Relaxed surfaces of ZrMo2Al4 (I4/mmm)

Miller indices refer to the conventional cell with roughly a = 6.6 Å, c = 5.3 Å. A slab's termination, or an adsorbate's site, needn't be the most stable one. Unless it was free, the lattice is the bulk crystal's, which may come from another functional.

A (101) slab (12 Al, 6 Mo and 3 Zr atoms), relaxed in r2SCAN:
21
Lattice="5.3589 0 0 1.2962 5.1997 0 0 0 25.7424" pbc="T T F"
Al 2.749 0.486 7.485
Al 1.136 2.55 7.485
Mo 3.853 3.011 7.789
Zr 6.611 5.165 8.689
Mo 2.716 2.122 9.758
Al 5.373 2.529 9.985
Al 3.754 4.602 9.985
Al 4.058 0.628 11.61
Al 1.591 3.785 11.61
Mo 1.377 1.076 11.87
Zr 4.063 3.174 12.871
Mo 0.094 0.073 13.873
Al 2.771 0.521 14.132
Al 1.176 2.563 14.132
Al 4.372 1.746 15.758
Al 2.752 3.819 15.758
Mo 5.41 4.227 15.985
Zr 1.515 1.183 17.054
Mo 4.272 3.338 17.954
Al 4.08 0.663 18.258
Al 1.63 3.799 18.258

A (101) slab with Cl added as an adsorbate (24 Al, 1 Cl, 12 Mo and 6 Zr atoms), relaxed in r2SCAN with the first 22 atoms held:
43
Lattice="-4.0627 5.1997 0 -6.655 -5.1997 0 0 0 25.7424" pbc="T T F"
Al -5.519 -2.65 6.235
Al -7.969 0.486 6.235
Al -2.61 0.486 6.235
Al -4.223 2.55 6.235
Mo -8.161 -2.189 6.539
Mo -2.802 -2.189 6.539
Zr -5.403 -0.035 7.439
Zr -0.044 -0.035 7.439
Mo -3.939 -3.078 8.508
Mo -2.643 2.122 8.508
Al -6.641 -2.671 8.735
Al -8.26 -0.598 8.735
Al -2.901 -0.598 8.735
Al -5.344 2.529 8.735
Al -5.064 -1.414 10.36
Al -6.66 0.628 10.36
Al -1.301 0.628 10.36
Al -3.768 3.785 10.36
Mo -5.279 -4.124 10.62
Mo -3.982 1.076 10.62
Zr -7.951 -2.025 11.621
Zr -2.592 -2.025 11.621
Mo -6.568 -5.131 12.639
Mo -5.248 0.087 12.632
Al -5.474 -2.632 12.868
Al -7.941 0.525 12.868
Al -2.578 0.52 12.892
Al -4.181 2.572 12.892
Al -7.626 -3.426 14.468
Al -9.231 -1.371 14.468
Al -3.891 -1.383 14.499
Al -6.346 1.759 14.499
Mo -6.584 -0.957 14.713
Mo -1.226 -0.958 14.806
Zr -3.829 1.194 15.723
Zr -5.129 -4.007 15.789
Mo -7.738 -1.859 16.691
Mo -2.472 -1.931 16.747
Al -5.044 -1.405 17
Al -6.646 0.645 17.001
Al -1.276 0.72 16.965
Al -3.672 3.787 16.965
Cl -5.345 4.19 18.814

A (101) slab with Cl added as an adsorbate (24 Al, 1 Cl, 12 Mo and 6 Zr atoms), relaxed in r2SCAN with the first 22 atoms held:
43
Lattice="-4.0627 5.1997 0 -6.655 -5.1997 0 0 0 25.7424" pbc="T T F"
Al -5.519 -2.65 6.235
Al -7.969 0.486 6.235
Al -2.61 0.486 6.235
Al -4.223 2.55 6.235
Mo -8.161 -2.189 6.539
Mo -2.802 -2.189 6.539
Zr -5.403 -0.035 7.439
Zr -0.044 -0.035 7.439
Mo -3.939 -3.078 8.508
Mo -2.643 2.122 8.508
Al -6.641 -2.671 8.735
Al -8.26 -0.598 8.735
Al -2.901 -0.598 8.735
Al -5.344 2.529 8.735
Al -5.064 -1.414 10.36
Al -6.66 0.628 10.36
Al -1.301 0.628 10.36
Al -3.768 3.785 10.36
Mo -5.279 -4.124 10.62
Mo -3.982 1.076 10.62
Zr -7.951 -2.025 11.621
Zr -2.592 -2.025 11.621
Mo -10.617 0.076 12.622
Mo -5.272 0.068 12.633
Al -5.486 -2.631 12.886
Al -7.948 0.519 12.897
Al -2.584 0.527 12.867
Al -4.168 2.564 12.868
Al -7.626 -3.446 14.483
Al -9.253 -1.376 14.511
Al -3.905 -1.389 14.48
Al -6.32 1.766 14.467
Mo -1.242 -0.969 14.693
Mo -6.616 -0.965 14.801
Zr -3.781 1.143 15.786
Zr -9.186 1.185 15.829
Mo -7.818 -1.908 16.746
Mo -2.396 -1.806 16.679
Al -6.458 0.769 16.939
Al -3.816 3.715 16.947
Al -4.988 -1.416 16.971
Al -1.239 0.657 16.998
Cl -8.084 0.005 18.41
